Relaxed structures: Pt8In2P

In Pt8In2P, one In atom in 6 was replaced by Ag, Cd or Pb. All runs used one cell of 33 atoms, in which the atoms and the lattice relaxed.

Ag substituting for In in Pt8In2P (Cmmm), 1 in 6, relaxed in r2SCAN:
{"group": "Cmm2", "cell": {"a": 5.604, "b": 16.805, "c": 11.115}, "sites": [["Ag", "2b", 0, 0.5, 0.3165], ["In", "2b", 0, 0.5, 0.6836], ["In", "4e", 0, 0.1655, 0.3152], ["In", "4e", 0, 0.1665, 0.6833], ["P", "2a", 0, 0, 0.0015], ["P", "4e", 0, 0.3337, 0.9998], ["Pt", "2a", 0, 0, 0.3186], ["Pt", "2a", 0, 0, 0.6831], ["Pt", "4c", 0.25, 0.25, 0.1273], ["Pt", "4c", 0.25, 0.25, 0.4996], ["Pt", "4c", 0.25, 0.25, 0.8719], ["Pt", "4e", 0, 0.3321, 0.3174], ["Pt", "4e", 0, 0.3334, 0.6829], ["Pt", "8f", 0.2493, 0.4167, 0.1281], ["Pt", "8f", 0.2496, 0.4166, 0.5002], ["Pt", "8f", 0.2498, 0.0832, 0.8721]]}

Ag substituting for In in Pt8In2P (Cmmm), 1 in 6, relaxed in PBEsol:
{"group": "Cmm2", "cell": {"a": 5.583, "b": 16.74, "c": 11.023}, "sites": [["Ag", "2b", 0, 0.5, 0.3167], ["In", "2b", 0, 0.5, 0.6838], ["In", "4e", 0, 0.1659, 0.3152], ["In", "4e", 0, 0.1664, 0.6832], ["P", "2a", 0, 0, 0.0015], ["P", "4e", 0, 0.3337, 0.9999], ["Pt", "2a", 0, 0, 0.3186], ["Pt", "2a", 0, 0, 0.6828], ["Pt", "4c", 0.25, 0.25, 0.1276], ["Pt", "4c", 0.25, 0.25, 0.4995], ["Pt", "4c", 0.25, 0.25, 0.8716], ["Pt", "4e", 0, 0.3327, 0.3176], ["Pt", "4e", 0, 0.3334, 0.6826], ["Pt", "8f", 0.2489, 0.4169, 0.1287], ["Pt", "8f", 0.2493, 0.4167, 0.4997], ["Pt", "8f", 0.2498, 0.0832, 0.8722]]}

Cd substituting for In in Pt8In2P (Cmmm), 1 in 6, relaxed in r2SCAN:
{"group": "Cmm2", "cell": {"a": 5.613, "b": 16.835, "c": 11.105}, "sites": [["Cd", "2b", 0, 0.5, 0.3152], ["In", "2b", 0, 0.5, 0.6834], ["In", "4e", 0, 0.1657, 0.3159], ["In", "4e", 0, 0.1666, 0.6838], ["P", "2a", 0, 0, 0.0009], ["P", "4e", 0, 0.3335, 0.9999], ["Pt", "2a", 0, 0, 0.3179], ["Pt", "2a", 0, 0, 0.6829], ["Pt", "4c", 0.25, 0.25, 0.1278], ["Pt", "4c", 0.25, 0.25, 0.5001], ["Pt", "4c", 0.25, 0.25, 0.872], ["Pt", "4e", 0, 0.3322, 0.3174], ["Pt", "4e", 0, 0.3333, 0.6832], ["Pt", "8f", 0.2498, 0.0836, 0.1277], ["Pt", "8f", 0.2499, 0.4165, 0.5004], ["Pt", "8f", 0.2499, 0.0833, 0.8718]]}

Cd substituting for In in Pt8In2P (Cmmm), 1 in 6, relaxed in PBEsol:
{"group": "Cmm2", "cell": {"a": 5.59, "b": 16.768, "c": 11.02}, "sites": [["Cd", "2b", 0, 0.5, 0.3153], ["In", "2b", 0, 0.5, 0.6836], ["In", "4e", 0, 0.166, 0.3158], ["In", "4e", 0, 0.1666, 0.6837], ["P", "2a", 0, 0, 0.0009], ["P", "4e", 0, 0.3335, 0], ["Pt", "2a", 0, 0, 0.3179], ["Pt", "2a", 0, 0, 0.6827], ["Pt", "4c", 0.25, 0.25, 0.128], ["Pt", "4c", 0.25, 0.25, 0.5], ["Pt", "4c", 0.25, 0.25, 0.8718], ["Pt", "4e", 0, 0.3325, 0.3175], ["Pt", "4e", 0, 0.3333, 0.6829], ["Pt", "8f", 0.2498, 0.4166, 0.5002], ["Pt", "8f", 0.2499, 0.0833, 0.8717], ["Pt", "8f", 0.25, 0.4165, 0.1281]]}

Pb substituting for In in Pt8In2P (Cmmm), 1 in 6, relaxed in r2SCAN:
{"group": "Cmm2", "cell": {"a": 5.627, "b": 16.882, "c": 11.14}, "sites": [["In", "2b", 0, 0.5, 0.6838], ["In", "4e", 0, 0.1663, 0.3163], ["In", "4e", 0, 0.1674, 0.6855], ["P", "2a", 0, 0, 0.998], ["P", "4e", 0, 0.3333, 0.9994], ["Pb", "2b", 0, 0.5, 0.3183], ["Pt", "2a", 0, 0, 0.3165], ["Pt", "2a", 0, 0, 0.6838], ["Pt", "4c", 0.25, 0.25, 0.1277], ["Pt", "4c", 0.25, 0.25, 0.5004], ["Pt", "4c", 0.25, 0.25, 0.872], ["Pt", "4e", 0, 0.3312, 0.3163], ["Pt", "4e", 0, 0.333, 0.6837], ["Pt", "8f", 0.2474, 0.0846, 0.503], ["Pt", "8f", 0.2477, 0.0842, 0.1256], ["Pt", "8f", 0.2497, 0.4167, 0.8707]]}

Pb substituting for In in Pt8In2P (Cmmm), 1 in 6, relaxed in PBEsol:
{"group": "Cmm2", "cell": {"a": 5.602, "b": 16.812, "c": 11.062}, "sites": [["In", "2b", 0, 0.5, 0.6838], ["In", "4e", 0, 0.1663, 0.3163], ["In", "4e", 0, 0.1674, 0.6854], ["P", "2a", 0, 0, 0.998], ["P", "4e", 0, 0.3332, 0.9993], ["Pb", "2b", 0, 0.5, 0.318], ["Pt", "2a", 0, 0, 0.3166], ["Pt", "2a", 0, 0, 0.6837], ["Pt", "4c", 0.25, 0.25, 0.1279], ["Pt", "4c", 0.25, 0.25, 0.5005], ["Pt", "4c", 0.25, 0.25, 0.8719], ["Pt", "4e", 0, 0.3314, 0.3165], ["Pt", "4e", 0, 0.3331, 0.6837], ["Pt", "8f", 0.2476, 0.0845, 0.5027], ["Pt", "8f", 0.2479, 0.0842, 0.1259], ["Pt", "8f", 0.2497, 0.4167, 0.8706]]}
